Relaxed structures from a DFT study of interstitial O at the coherent twin boundary on (111) in Si (Fd-3m)

They can include metastable forms, forms that only their symmetry keeps from distorting, and reference structures, such as a clean host or a free molecule. Many lattices were held, and may come from another functional. Learned potentials proposed many of the starting structures, and made any amorphous part.

A periodic cell with the fault and a point defect at one site (1 O and 288 Si atoms), relaxed in r2SCAN:
289
Lattice="11.54 -6.6626 0 0 13.3252 0 0 0 37.7229" pbc="T T T"
O 0.026 0.033 1.162
Si 5.768 -3.33 2.342
Si 3.823 0.003 2.349
Si 7.693 0 2.343
Si 1.914 3.309 2.35
Si 5.772 3.332 2.342
Si 9.63 3.348 2.349
Si 0 6.659 2.342
Si 3.847 6.662 2.343
Si 7.715 6.665 2.348
Si 9.626 -3.353 2.35
Si 1.91 10.011 2.35
Si 0.003 0.003 2.771
Si 7.692 -4.441 3.136
Si 5.761 -1.105 3.123
Si 9.617 -1.121 3.124
Si 3.848 2.222 3.136
Si 7.702 2.226 3.123
Si 1.924 5.542 3.123
Si 5.779 5.557 3.123
Si 0.001 8.881 3.136
Si 3.839 8.889 3.124
Si 1.971 -1.139 3.271
Si 0 2.278 3.276
Si 9.571 5.525 3.264
Si 7.693 -4.439 5.494
Si 5.77 -1.109 5.487
Si 9.618 -1.109 5.488
Si 3.848 2.223 5.495
Si 7.694 2.224 5.488
Si 1.923 5.553 5.488
Si 5.772 5.554 5.487
Si 0.001 8.884 5.494
Si 3.847 8.886 5.488
Si 1.958 -1.128 5.597
Si 0.001 2.264 5.6
Si 9.585 5.535 5.591
Si 9.608 -5.545 6.311
Si 3.879 -2.237 6.327
Si 7.695 -2.217 6.274
Si 1.934 1.118 6.312
Si 5.772 1.111 6.275
Si 9.615 1.112 6.275
Si 3.847 4.446 6.275
Si 7.664 4.427 6.324
Si 0.001 4.482 6.328
Si 1.926 7.775 6.275
Si 5.769 7.774 6.275
Si 0.001 11.096 6.31
Si 7.694 -2.217 8.632
Si 5.771 1.112 8.632
Si 9.616 1.114 8.632
Si 3.847 4.446 8.632
Si 1.925 7.776 8.632
Si 5.77 7.775 8.632
Si 9.61 -5.546 8.656
Si 3.866 -2.228 8.667
Si 1.93 1.117 8.657
Si 7.677 4.435 8.665
Si 0.001 4.466 8.668
Si 0 11.1 8.656
Si 5.785 -3.336 9.438
Si 9.616 -3.32 9.431
Si 0.001 0.003 9.427
Si 3.855 0.001 9.431
Si 7.694 0.003 9.421
Si 1.925 3.342 9.431
Si 5.758 3.327 9.437
Si 9.611 3.33 9.431
Si 0.001 6.683 9.439
Si 3.847 6.666 9.421
Si 7.687 6.663 9.431
Si 1.93 9.993 9.431
Si 5.778 -3.331 11.806
Si 9.617 -3.324 11.801
Si 0.001 0.004 11.799
Si 3.851 0.003 11.802
Si 7.694 0.004 11.795
Si 1.925 3.338 11.802
Si 5.765 3.332 11.805
Si 9.615 3.333 11.802
Si 0.001 6.675 11.807
Si 3.848 6.666 11.795
Si 7.691 6.666 11.802
Si 1.927 9.996 11.801
Si 9.617 -5.548 12.583
Si 3.851 -2.219 12.584
Si 7.696 -2.214 12.588
Si 1.925 1.115 12.583
Si 5.772 1.112 12.588
Si 9.614 1.115 12.588
Si 0.001 4.45 12.584
Si 3.846 4.448 12.588
Si 7.691 4.444 12.584
Si 1.927 7.777 12.588
Si 5.769 7.774 12.588
Si 0.001 11.107 12.583
Si 9.618 -5.549 14.933
Si 3.849 -2.218 14.934
Si 7.695 -2.216 14.937
Si 1.925 1.114 14.933
Si 5.772 1.113 14.937
Si 9.616 1.114 14.937
Si 0.001 4.446 14.935
Si 3.848 4.446 14.937
Si 7.694 4.445 14.935
Si 1.926 7.776 14.937
Si 5.77 7.775 14.937
Si 0.001 11.108 14.933
Si 7.695 -4.439 15.715
Si 1.925 -1.107 15.714
Si 5.771 -1.108 15.718
Si 9.618 -1.107 15.718
Si 0.001 2.224 15.714
Si 3.848 2.224 15.715
Si 7.694 2.224 15.718
Si 1.924 5.555 15.718
Si 5.771 5.555 15.718
Si 9.618 5.555 15.714
Si 0.001 8.887 15.715
Si 3.848 8.887 15.718
Si 7.695 -4.44 18.067
Si 1.925 -1.108 18.066
Si 5.771 -1.108 18.069
Si 9.619 -1.109 18.069
Si 0.002 2.223 18.066
Si 3.848 2.223 18.067
Si 7.695 2.223 18.069
Si 1.925 5.554 18.069
Si 5.772 5.554 18.069
Si 9.618 5.554 18.066
Si 0.002 8.886 18.067
Si 3.848 8.886 18.069
Si 5.772 -3.329 18.849
Si 9.618 -3.33 18.848
Si 0.001 0.002 18.849
Si 3.847 0.002 18.848
Si 7.695 0.002 18.849
Si 1.924 3.333 18.848
Si 5.771 3.333 18.849
Si 9.618 3.334 18.848
Si 0.001 6.665 18.849
Si 3.848 6.664 18.849
Si 7.695 6.665 18.848
Si 1.924 9.996 18.848
Si 5.771 -3.331 21.2
Si 9.619 -3.332 21.2
Si 0.002 0 21.201
Si 3.848 0 21.2
Si 7.695 0 21.2
Si 1.925 3.331 21.2
Si 5.772 3.332 21.2
Si 9.619 3.332 21.2
Si 0.002 6.663 21.2
Si 3.848 6.663 21.2
Si 7.696 6.663 21.2
Si 1.925 9.995 21.2
Si 9.618 -5.552 21.983
Si 3.848 -2.221 21.982
Si 7.695 -2.221 21.98
Si 1.925 1.11 21.983
Si 5.771 1.11 21.98
Si 9.619 1.111 21.98
Si 0.002 4.441 21.982
Si 3.848 4.441 21.98
Si 7.695 4.442 21.982
Si 1.925 7.773 21.98
Si 5.772 7.773 21.98
Si 0.001 11.104 21.983
Si 9.619 -5.554 24.335
Si 3.849 -2.222 24.334
Si 7.695 -2.223 24.331
Si 1.926 1.109 24.335
Si 5.772 1.11 24.331
Si 9.62 1.109 24.331
Si 0.002 4.44 24.334
Si 3.85 4.44 24.331
Si 7.696 4.44 24.334
Si 1.925 7.771 24.331
Si 5.773 7.772 24.331
Si 0.003 11.103 24.335
Si 7.695 -4.443 25.114
Si 1.926 -1.112 25.116
Si 5.773 -1.111 25.111
Si 9.617 -1.112 25.111
Si 0.002 2.219 25.115
Si 3.85 2.22 25.114
Si 7.697 2.218 25.111
Si 1.927 5.55 25.111
Si 5.772 5.552 25.111
Si 9.619 5.55 25.116
Si 0.003 8.881 25.114
Si 3.848 8.88 25.111
Si 7.693 -4.442 27.464
Si 1.927 -1.113 27.466
Si 5.774 -1.11 27.46
Si 9.616 -1.113 27.46
Si 0.003 2.22 27.466
Si 3.853 2.22 27.464
Si 7.698 2.216 27.46
Si 1.929 5.549 27.46
Si 9.619 5.549 27.466
Si 5.772 5.553 27.46
Si 0.003 8.877 27.464
Si 3.848 8.879 27.46
Si 5.766 -3.33 28.241
Si 9.617 -3.332 28.246
Si 0.003 -0.003 28.25
Si 3.852 -0.002 28.247
Si 1.928 3.331 28.246
Si 5.78 3.333 28.241
Si 9.619 3.326 28.247
Si 0.003 6.652 28.242
Si 7.693 6.661 28.247
Si 1.927 9.988 28.246
Si 7.696 -0.003 28.253
Si 3.849 6.66 28.253
Si 9.613 -3.33 30.617
Si 3.856 0 30.617
Si 7.696 -0.003 30.627
Si 1.932 3.333 30.617
Si 5.787 3.337 30.608
Si 9.619 3.321 30.617
Si 0.003 6.644 30.61
Si 3.849 6.66 30.627
Si 7.689 6.663 30.617
Si 1.927 9.983 30.617
Si 5.758 9.999 30.609
Si 0.003 13.322 30.621
Si 7.678 -4.434 31.381
Si 5.773 -1.112 31.416
Si 9.618 -1.113 31.416
Si 0.002 2.225 31.391
Si 3.869 2.229 31.38
Si 7.697 2.217 31.416
Si 1.928 5.549 31.416
Si 9.613 5.546 31.392
Si 5.772 5.551 31.416
Si 0.003 8.86 31.383
Si 3.849 8.879 31.416
Si 1.932 12.208 31.392
Si 7.664 -4.426 33.721
Si 0.002 2.229 33.736
Si 3.882 2.237 33.719
Si 9.609 5.544 33.738
Si 0.002 8.847 33.723
Si 1.935 12.207 33.737
Si 5.773 -1.112 33.773
Si 9.617 -1.113 33.773
Si 7.696 2.216 33.773
Si 1.927 5.55 33.773
Si 5.771 5.551 33.773
Si 3.848 8.879 33.773
Si 1.961 1.129 34.447
Si 9.585 7.79 34.452
Si 0.002 11.065 34.456
Si 7.696 -2.224 34.56
Si 5.771 1.108 34.56
Si 9.62 1.109 34.56
Si 0.002 4.44 34.553
Si 3.849 4.438 34.56
Si 7.695 4.439 34.554
Si 1.925 7.771 34.561
Si 5.773 7.771 34.56
Si 3.849 11.101 34.554
Si 1.974 1.137 36.771
Si 9.569 7.798 36.778
Si 0 11.049 36.784
Si 3.849 -2.223 36.912
Si 7.703 -2.229 36.925
Si 5.761 1.104 36.924
Si 9.618 1.118 36.924
Si 0.001 4.441 36.912
Si 3.838 4.434 36.925
Si 7.692 4.439 36.912
Si 1.923 7.782 36.925
Si 5.779 7.767 36.924
Si 0.003 0.002 37.277
Si 9.632 -3.351 37.699
Si 5.773 -3.334 37.706
Si 3.824 -0.004 37.698
Si 7.694 -0.002 37.705
Si 1.91 3.31 37.698
Si 5.768 3.328 37.707
Si 9.625 3.35 37.699
Si 0.001 6.663 37.707
Si 3.847 6.661 37.705
Si 7.716 6.658 37.698
Si 1.916 10.013 37.7
